Relaxed crystal structures

W8Cr (I4/mmm), relaxed in PBEsol:
{"group": "I4/mmm", "cell": {"a": 9.37, "c": 3.129}, "sites": [["W", "8h", 0.3361, 0.3361, 0], ["W", "8i", 0.3315, 0, 0], ["Cr", "2a", 0, 0, 0]]}
